Relaxed crystal structures

Ca2FeO4 (Pbca), relaxed in r2SCAN+U:
{"group": "Pbca", "cell": {"a": 5.443, "b": 5.302, "c": 11.613}, "sites": [["Ca", "8c", 0.0162, 0.0107, 0.3558], ["Fe", "4a", 0, 0, 0], ["O", "8c", 0.2262, 0.2581, 0.017], ["O", "8c", 0.9509, 0.9927, 0.1635]]}

Ca2FeO4 (Pnma), relaxed in r2SCAN+U:
{"group": "Pbnm", "cell": {"a": 5.342, "b": 11.35, "c": 6.688}, "sites": [["Ca", "4a", 0, 0, 0], ["Ca", "4c", 0.9922, 0.2806, 0.25], ["Fe", "4c", 0.4336, 0.0998, 0.25], ["O", "4c", 0.7703, 0.0915, 0.25], ["O", "4c", 0.2167, 0.4508, 0.25], ["O", "8d", 0.2716, 0.1678, 0.0486]]}

Ca2FeO4 (P21/c), relaxed in r2SCAN+U:
{"group": "P2_1/c", "cell": {"a": 3.246, "b": 9.133, "c": 5.706, "beta": 92.17}, "sites": [["Ca", "4e", 0.4835, 0.3179, 0.0882], ["Fe", "2a", 0, 0, 0], ["O", "4e", 0.4303, 0.052, 0.2211], ["O", "4e", 0.9881, 0.1867, 0.8805]]}

CaFeO3 (P21/m), relaxed in r2SCAN+U:
{"group": "P2_1/m", "cell": {"a": 3.032, "b": 7.152, "c": 5.305, "beta": 111.17}, "sites": [["Ca", "2e", 0.2282, 0.25, 0.5143], ["Fe", "2a", 0, 0, 0], ["O", "2e", 0.9363, 0.25, 0.8721], ["O", "4f", 0.5874, 0.0495, 0.2563]]}

Ca2FeO4 (P31m), relaxed in r2SCAN+U:
{"group": "P31m", "cell": {"a": 9.383, "c": 3.215}, "sites": [["Ca", "1a", 0, 0, 0.05], ["Ca", "2b", "1/3", "2/3", 0.4212], ["Ca", "3c", 0.6962, 0, 0.4575], ["Fe", "3c", 0.3403, 0, -0.0958], ["O", "3c", 0.1753, 0, 0.5586], ["O", "3c", 0.4576, 0, 0.3796], ["O", "6d", 0.4397, 0.2279, -0.0621]]}

Ca2Fe3O7 (P-1), relaxed in r2SCAN+U:
{"group": "P-1", "cell": {"a": 3.033, "b": 5.236, "c": 8.899, "alpha": 104.89, "beta": 89.45, "gamma": 108.96}, "sites": [["Ca", "2i", 0.2986, 0.6226, 0.2025], ["Fe", "1a", 0, 0, 0], ["Fe", "2i", 0.0953, 0.2293, 0.4172], ["O", "2i", 0.9882, 0.9767, 0.2099], ["O", "1f", 0.5, 0, 0.5], ["O", "2i", 0.7326, 0.4734, 0.3746], ["O", "2i", 0.5872, 0.2746, 0.0425]]}

Ca2Fe3O8 (P1), relaxed in r2SCAN+U:
{"group": "P1", "cell": {"a": 4.885, "b": 6.112, "c": 6.285, "alpha": 118.84, "beta": 107.31, "gamma": 90.79}, "sites": [["Ca", "1a", 0, 0, 0], ["Ca", "1a", 0.3225, 0.4459, 0.8926], ["Fe", "1a", 0.1554, 0.72, 0.4413], ["Fe", "1a", 0.6527, 0.9915, 0.4544], ["Fe", "1a", 0.665, 0.4516, 0.4492], ["O", "1a", 0.0615, 0.0356, 0.6416], ["O", "1a", 0.081, 0.6233, 0.6577], ["O", "1a", 0.2543, 0.8288, 0.2386], ["O", "1a", 0.2552, 0.4083, 0.245], ["O", "1a", 0.5592, 0.8461, 0.6403], ["O", "1a", 0.6477, 0.3393, 0.682], ["O", "1a", 0.684, 0.089, 0.2311], ["O", "1a", 0.7719, 0.6108, 0.2494]]}

Ca3Fe5O11 (Pm), relaxed in r2SCAN+U:
{"group": "Pm", "cell": {"a": 3.022, "b": 27.16, "c": 5.224, "beta": 108.06}, "sites": [["Ca", "1a", 0.755, 0, 0.484], ["Ca", "2c", 0.2465, 0.1293, 0.5224], ["Ca", "2c", 0.4877, 0.3158, 0.9831], ["Ca", "1b", 0.2542, 0.5, 0.5331], ["Fe", "2c", -0.0104, 0.0661, -0.0007], ["Fe", "2c", 0.9979, 0.1978, 0.027], ["Fe", "2c", 0.7464, 0.2502, 0.4919], ["Fe", "2c", 0.7455, 0.3813, 0.4901], ["Fe", "2c", 0.9964, 0.4345, 0.026], ["O", "1a", 0.0589, 0, 0.1259], ["O", "2c", 0.4127, 0.0525, 0.7435], ["O", "2c", 0.5782, 0.079, 0.2543], ["O", "2c", 0.9309, 0.1327, 0.8754], ["O", "2c", 0.6382, 0.1843, 0.2945], ["O", "2c", 0.372, 0.2245, 0.7606], ["O", "2c", 0.1042, 0.2632, 0.2227], ["O", "2c", 0.8104, 0.3159, 0.6373], ["O", "2c", 0.1035, 0.3684, 0.2213], ["O", "2c", 0.3709, 0.4079, 0.758], ["O", "2c", 0.6383, 0.4474, 0.2947], ["O", "1b", 0.9314, 0.5, 0.8788]]}
